Relaxed structures from a DFT study of an O vacancy in amorphous In-Zn oxide (In:Zn = 5:1)

They can include metastable forms and reference structures, such as a clean host or a free molecule. Learned potentials proposed many of the starting structures, and made any amorphous part.

A periodic cell (In60O101Zn12), relaxed in HSE06:
173
Lattice="13.2377 0 0 0 13.2377 0 0 0 13.2377" pbc="T T T"
O 12.111 4.265 0.038
O 5.244 6.402 0.049
O 0.462 9.494 0.022
In 3.195 12.899 0.04
O 9.55 1.02 0.181
O 11.28 7.27 0.268
In 13.074 6.094 0.42
In 5.915 8.307 0.438
O 12.477 0.78 0.549
O 4.993 11.926 0.535
In 7.85 13.119 0.493
O 3.671 8.986 0.84
O 6.523 1.337 0.858
Zn 0.722 11.322 0.905
In 13.132 2.694 0.969
In 11.72 9.294 1.035
O 9.21 11.55 1.018
O 4.322 3.969 1.066
O 1.829 6.517 1.082
In 9.02 7.151 1.078
In 10.873 12.965 1.215
O 3.845 1.172 1.318
O 7.504 4.02 1.314
In 5.84 5.34 1.714
O 12.187 11.363 1.773
O 1.528 3.462 1.937
O 6.254 9.758 1.921
O 2.365 11.743 1.942
O 7.081 7.106 2.115
O 9.402 8.976 2.117
In 4.258 10.687 2.095
In 2.804 7.857 2.438
In 5.524 0.297 2.468
In 3.429 2.745 2.643
O 11.823 2.877 2.629
O 12.766 5.866 2.592
O 9.573 6.015 2.72
In 8.123 10.623 2.735
O 7.497 12.652 2.748
O 4.398 6.662 2.975
O 12.008 9.054 3.049
In 11.022 4.684 3.104
In 7.435 2.979 3.176
O 10.8 0.069 3.289
O 5.435 2.11 3.485
In 1.124 4.634 3.546
In 5.859 8.307 3.523
O 6.21 4.714 3.62
O 1.509 8.734 3.725
O 4.056 9.327 3.707
O 4.62 12.105 3.724
In 8.918 0.83 3.923
In 11.854 11.439 3.908
In 2.332 12.619 3.862
O 2.547 1.379 4.014
In 13.103 7.531 4.009
In 10.176 8.666 4.023
In 12.376 1.482 4.06
In 7.92 5.917 4.078
O 3.145 4.137 4.228
O 9.75 10.73 4.334
O 0.141 12.947 4.36
O 7.058 9.795 4.605
O 8.528 4.072 4.771
O 0.386 3.124 4.91
In 4.583 5.612 4.911
O 1.103 6.154 4.864
O 11.273 5.149 5.07
O 6.32 7.04 5.098
O 9.004 7.391 5.172
Zn 5.558 11.141 5.286
Zn 5.336 2.412 5.382
O 11.644 8.03 5.418
In 2.705 9.361 5.407
O 11.111 2.185 5.491
O 2.119 11.388 5.478
In 2.255 2.584 5.729
O 9.233 0.085 5.835
O 12.204 11.034 5.958
O 7.046 1.918 6.091
O 3.502 7.128 6.164
In 7.495 8.443 6.235
In 12.232 3.824 6.317
O 5.518 4.298 6.29
In 8.9 11.307 6.285
In 10.492 6.451 6.429
O 4.007 1.896 6.642
O 4.518 9.979 6.575
O 6.857 11.901 6.551
In 7.803 3.737 6.745
In 0.579 12.251 6.671
O 1.089 8.612 6.777
In 1.626 6.171 6.86
In 12.298 9.274 7.011
O 1.324 1.027 7.146
O 2.41 4.242 7.054
In 10.492 1.198 7.159
O 9.066 9.46 7.186
In 7.475 0.464 7.396
O 8.893 5.445 7.431
O 12.793 5.522 7.359
Zn 4.709 8.035 7.384
In 4.298 3.806 7.938
O 6.565 7.764 7.926
O 12.082 0.074 7.981
Zn 3.136 0.768 7.958
O 11.226 7.635 7.968
O 8.985 2.345 8.118
O 11.725 2.842 8.107
O 1.234 11.067 8.325
O 9.146 12.373 8.251
Zn 4.665 10.848 8.384
In 1.858 9.025 8.688
In 0.107 1.735 8.805
O 6.705 4.073 8.786
In 7.424 6.06 8.793
O 1.314 6.907 8.912
O 11.548 10.148 8.938
O 3.898 8.881 9.011
O 3.664 12.493 9.018
In 9.908 8.845 9.074
In 12.491 6.411 9.225
O 3.911 2.208 9.302
O 4.025 5.421 9.284
O 6.825 0.746 9.442
Zn 10.289 3.372 9.411
In 11.124 12.141 9.406
O 1.046 3.534 9.781
O 5.977 11.299 9.778
Zn 4.915 0.545 9.938
Zn 7.414 2.591 9.857
O 8.942 7.156 9.976
In 7.904 12.052 9.982
O 1.357 0.676 10.137
In 1.839 11.814 10.221
O 11.239 4.964 10.251
In 2.182 5.543 10.293
Zn 4.532 7.654 10.416
O 8.613 9.93 10.388
O 6.215 6.573 10.48
O 11.681 7.877 10.585
O 1.26 9.565 10.597
Zn 5.27 4.771 10.704
O 11.83 1.847 10.768
O 12.723 11.916 10.776
In 2.535 2.375 10.901
In 7.411 8.231 10.948
O 9.75 12.649 10.904
O 9.04 2.897 11
In 12.518 9.787 11.144
In 12.794 3.788 11.317
In 10.461 6.502 11.54
Zn 10.066 1.251 11.558
O 3.391 4.237 11.644
O 0.469 5.733 11.564
O 3.023 7.197 11.593
O 6.316 3.406 11.674
O 5.595 9.007 11.716
O 3.294 10.989 11.664
In 13.182 0.505 11.84
O 4.071 1.01 11.769
In 5.363 11.082 11.763
O 7.355 11.818 12.139
In 2.384 9.102 12.348
O 0.956 2.392 12.355
O 10.996 10.056 12.504
In 9.024 10.468 12.453
O 1.348 12.428 12.63
In 8.17 3.849 12.651
O 8.94 5.775 12.681
O 8.061 8.562 12.918
In 5.06 2.389 13.076
In 3.307 5.622 13.189
